Relaxed surfaces of Sc4AlRu3 (Im-3m)

Miller indices refer to the conventional cell with roughly a = 6.5 Å. A slab's termination, or an adsorbate's site, needn't be the most stable one. Unless it was free, the lattice is the bulk crystal's, which may come from another functional.

A (310) slab (5 Al, 15 Ru and 20 Sc atoms), relaxed in r2SCAN with the first 12 atoms held:
40
Lattice="6.4737 0 0 -3.2369 10.2358 0 0 0 25.1358" pbc="T T F"
Ru 0 1.024 11.544
Ru 3.237 1.024 11.544
Sc -1.618 6.142 11.544
Sc 1.618 6.142 11.544
Al 0 4.094 12.568
Ru 3.237 4.094 12.568
Sc -1.618 9.212 12.568
Sc 1.618 9.212 12.568
Sc 1.618 2.047 13.592
Sc 4.855 2.047 13.592
Ru 0 7.165 13.592
Ru 3.237 7.165 13.592
Sc 4.949 3.888 7.75
Ru -0.015 9.067 7.81
Al 1.597 4.132 7.875
Sc 1.486 7.127 8.449
Sc -1.508 7.15 8.484
Ru 0.067 2.279 8.591
Sc 4.751 0.1 9.448
Ru 3.249 5.162 9.421
Sc 1.698 0.076 9.468
Ru -0.012 5.135 9.532
Sc 1.69 3.04 10.511
Ru 0.005 8.187 10.538
Al 3.216 8.246 10.45
Sc 4.806 3.03 10.58
Sc 1.679 5.16 14.625
Sc 4.805 5.166 14.576
Ru 0.024 0.003 14.685
Al -0.031 10.141 14.749
Ru -0.009 3.087 15.625
Sc 1.643 8.112 15.622
Ru 3.252 3.051 15.723
Sc -1.655 8.081 15.661
Sc 4.89 1.044 16.628
Ru 0.062 6.039 16.574
Sc 1.617 1.1 16.692
Ru 0.002 9.304 17.149
Al 1.576 4.13 17.256
Sc 4.984 4.317 17.411

A (310) slab (5 Al, 15 Ru and 20 Sc atoms), relaxed in r2SCAN with the first 16 atoms held:
40
Lattice="6.4737 0 0 -3.2369 10.2358 0 0 0 24.1123" pbc="T T F"
Ru 0 2.047 10.521
Al 3.237 2.047 10.521
Sc -1.618 7.165 10.521
Sc 1.618 7.165 10.521
Sc 1.618 0 11.544
Sc 4.855 0 11.544
Ru 0 5.118 11.544
Ru 3.237 5.118 11.544
Sc 1.618 3.071 12.568
Sc 4.855 3.071 12.568
Ru 0 8.189 12.568
Al 3.237 8.189 12.568
Ru 0 1.024 13.592
Ru 3.237 1.024 13.592
Sc -1.618 6.142 13.592
Sc 1.618 6.142 13.592
Ru -0.058 3.261 7.72
Sc 1.693 8.057 7.708
Sc -1.64 8.313 7.678
Ru 3.269 3.073 7.949
Al -0.301 5.813 7.924
Sc 4.881 1.091 8.404
Sc 1.548 1.187 8.437
Ru 3.439 6.193 8.449
Ru 0.017 9.293 9.441
Sc 1.581 4.19 9.508
Ru 3.238 9.234 9.476
Sc 4.898 4.087 9.659
Sc 1.569 9.258 14.558
Al -0.082 4.072 14.753
Ru 3.301 4.078 14.76
Sc -1.552 9.179 14.773
Sc 1.632 1.92 15.538
Sc 4.829 1.853 15.637
Ru 0.063 7.017 15.609
Ru 3.257 7.169 15.574
Ru 3.17 10.133 16.382
Sc 1.736 5.268 16.546
Sc -1.662 5.504 16.71
Al 1.617 8.197 17.153

A (100) slab (4 Al, 12 Ru and 16 Sc atoms), relaxed in r2SCAN:
32
Lattice="6.4737 0 0 0 6.4737 0 0 0 27.8474" pbc="T T F"
Sc 2.106 4.376 7.651
Al 4.664 1.677 7.837
Sc 1.428 1.205 7.985
Ru 0.093 3.011 9.047
Ru 3.237 6.407 9.073
Ru 3.255 3.077 9.262
Sc 5.023 4.88 10.364
Sc 5.05 1.485 10.685
Sc 1.622 4.894 10.705
Sc 1.677 1.538 10.886
Al 3.462 3.323 12.152
Ru 0.062 3.229 12.286
Ru 3.375 6.376 12.277
Ru 0.108 6.422 12.368
Sc 5.024 1.602 13.868
Sc 1.789 4.832 13.939
Sc 5.026 4.871 13.885
Sc 1.787 1.627 13.956
Ru 3.299 0 15.538
Ru 0.138 3.327 15.547
Ru 3.344 3.281 15.456
Al 0.225 6.38 15.672
Sc 4.914 1.692 16.938
Sc 1.813 1.744 17.139
Sc 4.858 4.809 17.119
Sc 1.786 4.823 17.46
Ru 0.018 0.152 18.562
Ru 3.33 0.219 18.777
Ru 0 3.296 18.751
Sc 4.664 2.024 19.839
Al 1.427 1.552 19.987
Sc 5.343 5.326 20.173

A (110) slab (3 Al, 9 Ru and 12 Sc atoms), relaxed in r2SCAN with the first 8 atoms held:
24
Lattice="5.6064 0 0 -1.8688 5.2858 0 0 0 26.344" pbc="T T F"
Ru 0 0 12.028
Sc 2.803 0 12.028
Sc -0.934 2.643 12.028
Al 1.869 2.643 12.028
Sc 0.934 1.321 14.316
Ru 3.738 1.321 14.316
Ru 0 3.964 14.316
Sc 2.803 3.964 14.316
Al 0 0 7.329
Ru 1.869 2.643 7.547
Sc 2.803 0 7.59
Sc -0.934 2.643 7.59
Sc 0.93 1.315 9.735
Ru 3.735 1.323 9.743
Ru 0.003 3.962 9.743
Sc 2.808 3.971 9.735
Sc 2.803 0 16.553
Sc -0.934 2.643 16.553
Ru 1.869 2.643 16.651
Al 0 0 16.762
Ru 3.88 1.221 18.63
Ru -0.142 4.065 18.63
Sc 0.988 1.397 18.975
Sc 2.75 3.888 18.975

A (111) slab (12 Al, 36 Ru and 48 Sc atoms), relaxed in r2SCAN with the first 32 atoms held:
96
Lattice="9.1552 0 0 0 15.8573 0 0 0 25.1784" pbc="T T F"
Sc 0 2.643 11.188
Sc 4.578 2.643 11.188
Sc 2.289 6.607 11.188
Sc 6.866 6.607 11.188
Sc 0 10.572 11.188
Sc 4.578 10.572 11.188
Sc 2.289 14.536 11.188
Sc 6.866 14.536 11.188
Ru 2.289 1.321 12.122
Ru 6.866 1.321 12.122
Al 0 5.286 12.122
Ru 4.578 5.286 12.122
Ru 2.289 9.25 12.122
Ru 6.866 9.25 12.122
Ru 0 13.214 12.122
Al 4.578 13.214 12.122
Sc 0 0 13.056
Sc 4.578 0 13.056
Sc 2.289 3.964 13.056
Sc 6.866 3.964 13.056
Sc 0 7.929 13.056
Sc 4.578 7.929 13.056
Sc 2.289 11.893 13.056
Sc 6.866 11.893 13.056
Ru 0 2.643 13.991
Al 4.578 2.643 13.991
Ru 2.289 6.607 13.991
Ru 6.866 6.607 13.991
Al 0 10.572 13.991
Ru 4.578 10.572 13.991
Ru 2.289 14.536 13.991
Ru 6.866 14.536 13.991
Sc 0.01 0.013 7.351
Sc 4.568 7.942 7.351
Sc 2.026 4.107 7.571
Sc 7.118 4.128 7.573
Sc 0 7.63 7.574
Sc 2.552 12.036 7.571
Sc 6.615 12.057 7.573
Sc 4.578 15.559 7.574
Al 4.577 2.645 8.319
Al 0.001 10.574 8.319
Ru 0 2.56 8.488
Ru 2.356 6.649 8.486
Ru 6.786 6.657 8.489
Ru 4.578 10.489 8.488
Ru 2.221 14.577 8.486
Ru 6.947 14.585 8.489
Sc 6.861 1.329 9.347
Sc 4.572 5.281 9.348
Sc 6.872 9.258 9.347
Sc 0.006 13.21 9.348
Sc 2.298 1.323 9.354
Sc 0.001 5.286 9.399
Sc 2.28 9.252 9.354
Sc 4.577 13.214 9.399
Ru 4.579 0.012 10.192
Al 9.152 0 10.196
Ru 2.299 3.956 10.19
Ru 6.854 3.961 10.188
Al 4.581 7.929 10.196
Ru 9.153 7.94 10.192
Ru 2.278 11.885 10.19
Ru 6.879 11.89 10.188
Sc 2.15 1.233 14.925
Sc 0.024 5.287 14.912
Sc 2.428 9.162 14.925
Sc 4.554 13.216 14.912
Sc 6.975 1.282 14.96
Sc 4.608 5.408 14.964
Sc 6.758 9.211 14.96
Sc 9.124 13.337 14.964
Ru 6.848 3.95 15.734
Ru 6.884 11.878 15.734
Ru 4.539 0.067 15.767
Ru 2.37 3.932 15.751
Ru 0.038 7.996 15.767
Ru 2.207 11.861 15.751
Sc 0.054 2.86 16.778
Sc 2.064 6.509 16.784
Sc 7.117 6.492 16.775
Al 4.624 7.914 16.807
Sc 4.523 10.788 16.778
Sc 2.513 14.438 16.784
Sc 6.616 14.421 16.775
Al 9.109 15.842 16.807
Sc 4.42 2.555 16.938
Sc 0.158 10.483 16.938
Ru 2.066 1.128 17.42
Ru 2.511 9.057 17.42
Ru 7.039 1.44 17.495
Ru 4.795 5.41 17.498
Ru 6.693 9.368 17.495
Ru 8.937 13.338 17.498
Al 6.61 3.81 18.171
Al 7.123 11.739 18.171

A (411) slab (7 Al, 21 Ru and 28 Sc atoms), relaxed in r2SCAN with the first 20 atoms held:
56
Lattice="9.1552 0 0 -4.5776 9.7106 0 0 0 25.5811" pbc="T T F"
Ru 2.289 1.079 11.265
Ru 6.866 1.079 11.265
Sc 0 5.934 11.265
Sc 4.578 5.934 11.265
Al 0 3.237 12.028
Ru 4.578 3.237 12.028
Sc -2.289 8.092 12.028
Sc 2.289 8.092 12.028
Sc 0 0.539 12.791
Sc 4.578 0.539 12.791
Ru -2.289 5.395 12.791
Ru 2.289 5.395 12.791
Sc 2.289 2.697 13.553
Sc 6.866 2.697 13.553
Ru 0 7.553 13.553
Al 4.578 7.553 13.553
Ru 2.289 0 14.316
Ru 6.866 0 14.316
Sc 0 4.855 14.316
Sc 4.578 4.855 14.316
Al 4.567 2.319 7.172
Al -0.046 2.64 7.234
Sc 2.242 4.54 7.666
Ru -0.029 9.615 7.957
Sc -0.188 6.698 8.106
Ru 2.267 2.163 8.228
Ru 6.872 2.12 8.323
Sc 4.74 6.795 8.482
Sc 2.413 9.265 8.807
Sc -2.398 9.317 8.932
Ru 0.018 4.266 9.077
Ru 2.269 6.475 9.6
Sc -0.038 1.539 9.806
Ru -2.202 6.62 9.795
Sc 4.591 1.67 9.894
Sc 6.748 3.872 10.295
Al 0.014 8.625 10.275
Sc 2.4 3.81 10.533
Ru 4.578 8.552 10.47
Sc 2.185 6.945 15.067
Sc -2.159 6.952 15.071
Ru -0.036 2.142 15.153
Al 4.582 2.222 15.251
Sc 0.051 9.137 15.689
Ru 2.267 4.198 15.837
Sc 4.587 9.128 15.905
Ru 6.72 4.215 15.967
Sc 2.16 1.518 16.519
Ru 4.506 6.475 16.461
Sc 6.949 1.457 16.614
Ru 2.342 8.315 17.106
Sc -0.057 3.867 17.16
Ru -1.971 8.375 17.185
Al 0.174 6.877 17.274
Sc 4.203 4.141 17.404
Sc -2.598 6.102 17.937
